Relaxed structures: Ti(0001) on MgF2(110) (rutile structure)

The metal film is strained to fit the substrate, and the learned potential PET-MAD placed it. DFT then relaxed the substrate's upper half and the film's two nearest planes, with the rest of the film rigid.

The interface (72 F, 36 Mg and 64 Ti atoms), relaxed in r2SCAN+rVV10:
172
Lattice="-6.5114 9.1146 0 -6.5114 -9.1146 0 0 0 28.9109" pbc="T T F"
F -9.766 -3.042 5.5
F -3.255 -3.042 5.5
F -9.766 -0.004 5.5
F -3.255 -0.004 5.5
F -9.766 3.034 5.5
F -3.255 3.034 5.5
Mg -9.764 -1.523 6.635
Mg -3.253 -1.523 6.635
Mg -9.764 1.515 6.635
Mg -3.253 1.515 6.635
Mg -9.764 4.553 6.635
Mg -3.253 4.553 6.635
F -7.736 -4.56 6.669
F -5.281 -4.56 6.673
F -11.793 -1.522 6.673
F -7.736 -1.522 6.669
F -5.281 -1.522 6.673
F -1.224 -1.522 6.669
F -11.793 1.516 6.673
F -7.736 1.516 6.669
F -5.281 1.516 6.673
F -1.224 1.516 6.669
F -7.736 4.554 6.669
F -5.281 4.554 6.673
Mg -6.509 -6.079 6.85
Mg -6.509 -3.041 6.85
Mg -6.509 -0.003 6.85
Mg -6.509 3.035 6.85
Mg -6.509 6.073 6.85
Mg -6.509 9.112 6.85
F -9.765 -3.04 8.052
F -3.253 -3.04 8.052
F -9.765 -0.002 8.052
F -3.253 -0.002 8.052
F -9.764 3.036 8.052
F -3.253 3.036 8.052
F -6.511 -6.077 8.767
F -6.511 -3.039 8.767
F -6.511 0 8.767
F 0.001 0 8.767
F -6.511 3.038 8.767
F -6.511 6.076 8.767
Mg -6.511 -7.596 10.04
F -8.483 -4.557 10.04
Mg -6.511 -4.557 10.04
F -4.54 -4.557 10.04
Mg -9.767 -3.038 10.04
Mg -3.256 -3.038 10.04
F -11.052 -1.519 10.04
F -8.483 -1.519 10.04
Mg -6.511 -1.519 10.04
F -4.54 -1.519 10.04
F -1.971 -1.519 10.04
Mg -9.767 0 10.04
Mg -3.256 0 10.04
F -11.052 1.519 10.04
F -8.483 1.519 10.04
Mg -6.511 1.519 10.04
F -4.54 1.519 10.04
F -1.971 1.519 10.04
Mg -9.767 3.038 10.04
Mg -3.256 3.038 10.04
F -8.483 4.557 10.04
Mg -6.511 4.557 10.04
F -4.54 4.557 10.04
Mg -6.511 7.596 10.04
F -6.54 -6.075 11.344
F -6.538 -3.032 11.329
F -6.531 0.005 11.342
F -0.01 -0.004 11.337
F -6.538 6.071 11.336
F -6.544 3.034 11.353
F -9.806 -3.055 11.997
F -3.284 -3.015 12.008
F -9.825 -0.007 12.002
F -3.301 -0.01 11.998
F -9.795 3.038 11.974
F -3.283 3.021 11.99
F -7.873 -4.531 13.242
F -5.263 -4.532 13.207
Mg -3.312 -4.54 13.199
F -11.789 -1.567 13.231
Mg -9.851 -1.544 13.196
F -7.896 -1.507 13.216
F -5.273 -1.51 13.237
F -1.363 -1.529 13.24
F -11.778 1.526 13.235
Mg -9.838 1.515 13.21
Mg -3.317 1.502 13.223
Mg -3.303 4.537 13.202
F -5.25 4.555 13.229
Mg -3.319 -1.509 13.263
F -7.891 1.483 13.284
F -5.269 1.527 13.267
F -1.356 1.506 13.253
F -7.864 4.559 13.282
Mg -6.571 -6.061 13.399
Mg -6.574 -3.016 13.35
Mg -6.562 0.005 13.389
Mg -0.042 -0.014 13.363
Mg -6.571 3.029 13.408
Mg -6.577 6.059 13.376
F -9.755 3.067 14.456
F -3.388 -3.046 14.645
F -10.003 -0.122 14.627
F -3.333 0.013 14.584
F -3.347 3.042 14.56
F -9.832 -3.09 14.662
Ti -5.005 -3.541 16.37
Ti -9.351 -1.614 16.361
Ti -11.18 0.435 16.404
Ti -2.486 2.589 16.411
Ti -9.996 3.106 16.447
Ti -4.393 4.815 16.389
Ti -7.7 -3.947 16.462
Ti -2.3 -2.612 16.52
Ti -8.077 1.136 16.508
Ti -6.659 -1.229 16.585
Ti -4.049 -0.321 16.553
Ti -0.986 0.237 16.595
Ti -7.177 4.219 16.598
Ti -6.238 -6.259 16.694
Ti -5.642 2.045 16.665
Ti -6.124 7.075 16.677
Ti -3.35 -4.131 18.507
Ti -9.088 -4.893 18.579
Ti -10.688 -2.594 18.58
Ti -4.912 -1.843 18.613
Ti -9.413 0.054 18.59
Ti -3.776 1.409 18.595
Ti -6.162 -4.427 18.73
Ti -7.904 -2.262 18.724
Ti -2.223 -0.964 18.659
Ti -6.528 0.485 18.695
Ti -8.16 2.771 18.655
Ti -5.397 3.748 18.692
Ti -7.57 -7.223 18.769
Ti -12.362 -0.317 18.754
Ti -11.077 2.244 18.766
Ti -7.199 5.823 18.769
Ti -6.425 -6.175 21.058
Ti -8.053 -3.897 21.058
Ti -5.204 -3.327 21.058
Ti -2.356 -2.757 21.058
Ti -9.681 -1.618 21.058
Ti -6.832 -1.048 21.058
Ti -3.984 -0.479 21.058
Ti -1.135 0.091 21.058
Ti -11.309 0.661 21.058
Ti -8.46 1.23 21.058
Ti -5.611 1.8 21.058
Ti -2.763 2.37 21.058
Ti -10.088 3.509 21.058
Ti -7.239 4.079 21.058
Ti -4.39 4.648 21.058
Ti -6.018 6.927 21.058
Ti -7.782 -7.315 23.371
Ti -4.933 -6.745 23.371
Ti -9.41 -5.036 23.371
Ti -6.561 -4.466 23.371
Ti -3.712 -3.897 23.371
Ti -11.038 -2.757 23.371
Ti -8.189 -2.188 23.371
Ti -5.34 -1.618 23.371
Ti -2.491 -1.048 23.371
Ti -12.665 -0.479 23.371
Ti -9.817 0.091 23.371
Ti -6.968 0.661 23.371
Ti -4.119 1.23 23.371
Ti -8.596 2.939 23.371
Ti -5.747 3.509 23.371
Ti -7.375 5.788 23.371

The strained film alone (64 Ti atoms), relaxed in r2SCAN+rVV10:
64
Lattice="-6.5114 9.1146 0 -6.5114 -9.1146 0 0 0 28.9109" pbc="T T F"
Ti -6.294 -6.172 16.497
Ti -7.941 -3.925 16.521
Ti -5.056 -3.447 16.484
Ti -9.561 -1.621 16.488
Ti -6.69 -1.178 16.513
Ti -11.175 0.643 16.502
Ti -8.32 1.095 16.492
Ti -2.667 2.471 16.516
Ti -9.943 3.384 16.502
Ti -5.926 7.029 16.515
Ti -2.29 -2.648 16.592
Ti -3.941 -0.403 16.621
Ti -1.077 0.155 16.58
Ti -5.548 1.901 16.576
Ti -7.201 4.16 16.625
Ti -4.327 4.687 16.589
Ti -3.346 -4.02 18.627
Ti -6.606 0.543 18.63
Ti -8.271 2.79 18.648
Ti -7.485 -7.237 18.67
Ti -9.116 -4.981 18.696
Ti -6.235 -4.487 18.67
Ti -10.752 -2.69 18.662
Ti -7.897 -2.226 18.671
Ti -5.013 -1.765 18.654
Ti -2.218 -1.006 18.714
Ti -12.36 -0.413 18.68
Ti -9.497 0.062 18.673
Ti -3.811 1.301 18.671
Ti -11.145 2.337 18.677
Ti -5.48 3.536 18.717
Ti -7.061 5.87 18.675
Ti -6.425 -6.175 21.058
Ti -8.053 -3.897 21.058
Ti -5.204 -3.327 21.058
Ti -2.356 -2.757 21.058
Ti -9.681 -1.618 21.058
Ti -6.832 -1.048 21.058
Ti -3.984 -0.479 21.058
Ti -1.135 0.091 21.058
Ti -11.309 0.661 21.058
Ti -8.46 1.23 21.058
Ti -5.611 1.8 21.058
Ti -2.763 2.37 21.058
Ti -10.088 3.509 21.058
Ti -7.239 4.079 21.058
Ti -4.39 4.648 21.058
Ti -6.018 6.927 21.058
Ti -7.782 -7.315 23.371
Ti -4.933 -6.745 23.371
Ti -9.41 -5.036 23.371
Ti -6.561 -4.466 23.371
Ti -3.712 -3.897 23.371
Ti -11.038 -2.757 23.371
Ti -8.189 -2.188 23.371
Ti -5.34 -1.618 23.371
Ti -2.491 -1.048 23.371
Ti -12.665 -0.479 23.371
Ti -9.817 0.091 23.371
Ti -6.968 0.661 23.371
Ti -4.119 1.23 23.371
Ti -8.596 2.939 23.371
Ti -5.747 3.509 23.371
Ti -7.375 5.788 23.371

The substrate's slab alone (72 F and 36 Mg atoms), relaxed in r2SCAN+rVV10:
108
Lattice="-6.5114 9.1146 0 -6.5114 -9.1146 0 0 0 28.9109" pbc="T T F"
F -9.766 -3.042 5.5
F -3.255 -3.042 5.5
F -9.766 -0.004 5.5
F -3.255 -0.004 5.5
F -9.766 3.034 5.5
F -3.255 3.034 5.5
Mg -9.764 -1.523 6.635
Mg -3.253 -1.523 6.635
Mg -9.764 1.515 6.635
Mg -3.253 1.515 6.635
Mg -9.764 4.553 6.635
Mg -3.253 4.553 6.635
F -7.736 -4.56 6.669
F -5.281 -4.56 6.673
F -11.793 -1.522 6.673
F -7.736 -1.522 6.669
F -5.281 -1.522 6.673
F -1.224 -1.522 6.669
F -11.793 1.516 6.673
F -7.736 1.516 6.669
F -5.281 1.516 6.673
F -1.224 1.516 6.669
F -7.736 4.554 6.669
F -5.281 4.554 6.673
Mg -6.509 -6.079 6.85
Mg -6.509 -3.041 6.85
Mg -6.509 -0.003 6.85
Mg -6.509 3.035 6.85
Mg -6.509 6.073 6.85
Mg -6.509 9.112 6.85
F -9.765 -3.04 8.052
F -3.253 -3.04 8.052
F -9.765 -0.002 8.052
F -3.253 -0.002 8.052
F -9.764 3.036 8.052
F -3.253 3.036 8.052
F -6.511 -6.077 8.767
F -6.511 -3.039 8.767
F -6.511 0 8.767
F 0.001 0 8.767
F -6.511 3.038 8.767
F -6.511 6.076 8.767
Mg -6.511 -7.596 10.04
F -8.483 -4.557 10.04
Mg -6.511 -4.557 10.04
F -4.54 -4.557 10.04
Mg -9.767 -3.038 10.04
Mg -3.256 -3.038 10.04
F -11.052 -1.519 10.04
F -8.483 -1.519 10.04
Mg -6.511 -1.519 10.04
F -4.54 -1.519 10.04
F -1.971 -1.519 10.04
Mg -9.767 0 10.04
Mg -3.256 0 10.04
F -11.052 1.519 10.04
F -8.483 1.519 10.04
Mg -6.511 1.519 10.04
F -4.54 1.519 10.04
F -1.971 1.519 10.04
Mg -9.767 3.038 10.04
Mg -3.256 3.038 10.04
F -8.483 4.557 10.04
Mg -6.511 4.557 10.04
F -4.54 4.557 10.04
Mg -6.511 7.596 10.04
F -6.511 -6.077 11.314
F -6.511 -3.039 11.314
F -6.511 0 11.314
F 0 0 11.314
F -6.511 3.038 11.314
F -6.511 6.076 11.314
F -9.765 -3.04 12.028
F -3.253 -3.04 12.028
F -9.765 -0.002 12.028
F -3.253 -0.002 12.028
F -9.764 3.036 12.028
F -3.253 3.036 12.028
Mg -6.507 -6.079 13.231
Mg -6.507 -3.041 13.231
Mg -13.019 -0.003 13.231
Mg -6.507 -0.003 13.231
Mg -6.507 3.035 13.231
Mg -6.507 6.074 13.231
F -7.735 -4.56 13.411
F -5.28 -4.56 13.408
F -11.791 -1.522 13.408
Mg -9.763 -1.523 13.445
F -7.735 -1.522 13.411
F -5.28 -1.522 13.408
Mg -3.252 -1.523 13.445
F -1.223 -1.522 13.411
F -11.791 1.516 13.408
Mg -9.763 1.515 13.445
F -7.735 1.516 13.411
F -5.28 1.516 13.408
Mg -3.252 1.515 13.445
F -1.223 1.516 13.411
Mg -9.763 4.553 13.445
F -7.734 4.554 13.411
F -5.28 4.554 13.408
Mg -3.252 4.553 13.445
F -9.764 -3.043 14.579
F -3.253 -3.043 14.579
F -9.764 -0.004 14.579
F -3.253 -0.004 14.579
F -9.764 3.034 14.579
F -3.253 3.034 14.579

The strained film alone (64 Ti atoms), relaxed in r2SCAN+rVV10:
64
Lattice="-6.5114 9.1146 0 -6.5114 -9.1146 0 0 0 28.9109" pbc="T T F"
Ti -6.245 -5.769 16.892
Ti -7.873 -3.491 16.892
Ti -5.024 -2.921 16.892
Ti -2.175 -2.351 16.892
Ti -9.501 -1.212 16.892
Ti -6.652 -0.642 16.892
Ti -3.803 -0.073 16.892
Ti -0.954 0.497 16.892
Ti -11.129 1.066 16.892
Ti -8.28 1.636 16.892
Ti -5.431 2.206 16.892
Ti -2.582 2.775 16.892
Ti -9.908 3.915 16.892
Ti -7.059 4.484 16.892
Ti -4.21 5.054 16.892
Ti -5.838 7.333 16.892
Ti -7.394 -6.922 19.026
Ti -4.545 -6.353 19.026
Ti -9.022 -4.644 19.026
Ti -6.173 -4.074 19.026
Ti -3.324 -3.504 19.026
Ti -10.649 -2.365 19.026
Ti -7.801 -1.795 19.026
Ti -4.952 -1.226 19.026
Ti -2.103 -0.656 19.026
Ti -12.277 -0.086 19.026
Ti -9.428 0.483 19.026
Ti -6.58 1.053 19.026
Ti -3.731 1.623 19.026
Ti -8.208 3.332 19.026
Ti -5.359 3.901 19.026
Ti -6.987 6.18 19.026
Ti -6.337 -5.815 21.411
Ti -7.965 -3.536 21.411
Ti -5.116 -2.967 21.411
Ti -2.267 -2.397 21.411
Ti -9.593 -1.258 21.411
Ti -6.744 -0.688 21.411
Ti -3.895 -0.118 21.411
Ti -1.046 0.451 21.411
Ti -11.22 1.021 21.411
Ti -8.372 1.591 21.411
Ti -5.523 2.16 21.411
Ti -2.674 2.73 21.411
Ti -10 3.869 21.411
Ti -7.151 4.439 21.411
Ti -4.302 5.009 21.411
Ti -5.93 7.287 21.411
Ti -7.693 -6.954 23.724
Ti -4.845 -6.384 23.724
Ti -9.321 -4.676 23.724
Ti -6.472 -4.106 23.724
Ti -3.624 -3.536 23.724
Ti -10.949 -2.397 23.724
Ti -8.1 -1.827 23.724
Ti -5.252 -1.258 23.724
Ti -2.403 -0.688 23.724
Ti -12.577 -0.118 23.724
Ti -9.728 0.451 23.724
Ti -6.879 1.021 23.724
Ti -4.031 1.591 23.724
Ti -8.507 3.3 23.724
Ti -5.659 3.869 23.724
Ti -7.286 6.148 23.724
